Relaxed structures: CaIrRuGe2

In CaIrRuGe2, every Ge atom was replaced by Si or Sn. Each began in the structure of CaIrRuGe2, and the atoms and the lattice relaxed within its symmetry.

CaIrRuGe2 (I-4m2), relaxed in vdW-DF3-opt1 (Quantum ESPRESSO):
{"group": "I-4m2", "cell": {"a": 4.188, "c": 10.05}, "sites": [["Ca", "2a", 0, 0, 0], ["Ge", "4e", 0, 0, 0.372], ["Ir", "2c", 0, 0.5, 0.25], ["Ru", "2d", 0, 0.5, 0.75]]}

CaIrRuGe2 (I-4m2), relaxed in revTPSS (VASP):
{"group": "I-4m2", "cell": {"a": 4.193, "c": 10.142}, "sites": [["Ca", "2a", 0, 0, 0], ["Ge", "4e", 0, 0, 0.3717], ["Ir", "2c", 0, 0.5, 0.25], ["Ru", "2d", 0, 0.5, 0.75]]}

CaIrRuGe2 (I-4m2), relaxed in HISS+SOC (our DFT code):
{"group": "I-4m2", "cell": {"a": 4.217, "c": 9.963}, "sites": [["Ca", "2a", 0, 0, 0], ["Ge", "4e", 0, 0, 0.3678], ["Ir", "2c", 0, 0.5, 0.25], ["Ru", "2d", 0, 0.5, 0.75]]}

CaIrRuGe2 (I-4m2), relaxed in LDA (SIESTA):
{"group": "I-4m2", "cell": {"a": 4.165, "c": 10.046}, "sites": [["Ca", "2a", 0, 0, 0], ["Ge", "4e", 0, 0, 0.3733], ["Ir", "2c", 0, 0.5, 0.25], ["Ru", "2d", 0, 0.5, 0.75]]}

CaIrRuSi2 (I-4m2), relaxed in revTPSS (VASP):
{"group": "I-4m2", "cell": {"a": 4.123, "c": 9.743}, "sites": [["Ca", "2a", 0, 0, 0], ["Ir", "2c", 0, 0.5, 0.25], ["Ru", "2d", 0, 0.5, 0.75], ["Si", "4e", 0, 0, 0.3706]]}

CaIrRuSn2 (I-4m2), relaxed in PBEsol (our DFT code):
{"group": "I-4m2", "cell": {"a": 4.41, "c": 11.004}, "sites": [["Ca", "2a", 0, 0, 0], ["Ir", "2c", 0, 0.5, 0.25], ["Ru", "2d", 0, 0.5, 0.75], ["Sn", "4e", 0, 0, 0.3712]]}

CaIrRuSn2 (I-4m2), relaxed in vdW-DF3-opt1 (Quantum ESPRESSO):
{"group": "I-4m2", "cell": {"a": 4.412, "c": 10.999}, "sites": [["Ca", "2a", 0, 0, 0], ["Ir", "2c", 0, 0.5, 0.25], ["Ru", "2d", 0, 0.5, 0.75], ["Sn", "4e", 0, 0, 0.3718]]}

CaIrRuSn2 (I-4m2), relaxed in revTPSS (VASP):
{"group": "I-4m2", "cell": {"a": 4.413, "c": 11.013}, "sites": [["Ca", "2a", 0, 0, 0], ["Ir", "2c", 0, 0.5, 0.25], ["Ru", "2d", 0, 0.5, 0.75], ["Sn", "4e", 0, 0, 0.3704]]}

CaIrRuSn2 (I-4m2), relaxed in HISS+SOC (our DFT code):
{"group": "I-4m2", "cell": {"a": 4.471, "c": 10.759}, "sites": [["Ca", "2a", 0, 0, 0], ["Ir", "2c", 0, 0.5, 0.25], ["Ru", "2d", 0, 0.5, 0.75], ["Sn", "4e", 0, 0, 0.3668]]}

CaIrRuSn2 (I-4m2), relaxed in HSE06 (our DFT code):
{"group": "I-4m2", "cell": {"a": 4.468, "c": 10.867}, "sites": [["Ca", "2a", 0, 0, 0], ["Ir", "2c", 0, 0.5, 0.25], ["Ru", "2d", 0, 0.5, 0.75], ["Sn", "4e", 0, 0, 0.3677]]}

CaIrRuSn2 (I-4m2), relaxed in LDA (SIESTA):
{"group": "I-4m2", "cell": {"a": 4.391, "c": 10.919}, "sites": [["Ca", "2a", 0, 0, 0], ["Ir", "2c", 0, 0.5, 0.25], ["Ru", "2d", 0, 0.5, 0.75], ["Sn", "4e", 0, 0, 0.3725]]}

CaIrRuSi2 (I-4m2), held on the lattice of CaIrRuGe2, relaxed in r2SCAN (our DFT code):
{"group": "I-4m2", "cell": {"a": 4.216, "c": 10.12}, "sites": [["Ca", "2a", 0, 0, 0], ["Ir", "2c", 0, 0.5, 0.25], ["Ru", "2d", 0, 0.5, 0.75], ["Si", "4e", 0, 0, 0.3626]]}

CaIrRuSi2 (I-4m2), held on the lattice of CaIrRuGe2, relaxed in PBEsol (our DFT code):
{"group": "I-4m2", "cell": {"a": 4.189, "c": 10.088}, "sites": [["Ca", "2a", 0, 0, 0], ["Ir", "2c", 0, 0.5, 0.25], ["Ru", "2d", 0, 0.5, 0.75], ["Si", "4e", 0, 0, 0.3648]]}

CaIrRuSi2 (I-4m2), held on the lattice of CaIrRuGe2, relaxed in revTPSS (VASP):
{"group": "I-4m2", "cell": {"a": 4.193, "c": 10.143}, "sites": [["Ca", "2a", 0, 0, 0], ["Ir", "2c", 0, 0.5, 0.25], ["Ru", "2d", 0, 0.5, 0.75], ["Si", "4e", 0, 0, 0.365]]}

CaIrRuSi2 (I-4m2), held on the lattice of CaIrRuGe2, relaxed in HSE06 (our DFT code):
{"group": "I-4m2", "cell": {"a": 4.223, "c": 10.044}, "sites": [["Ca", "2a", 0, 0, 0], ["Ir", "2c", 0, 0.5, 0.25], ["Ru", "2d", 0, 0.5, 0.75], ["Si", "4e", 0, 0, 0.3609]]}
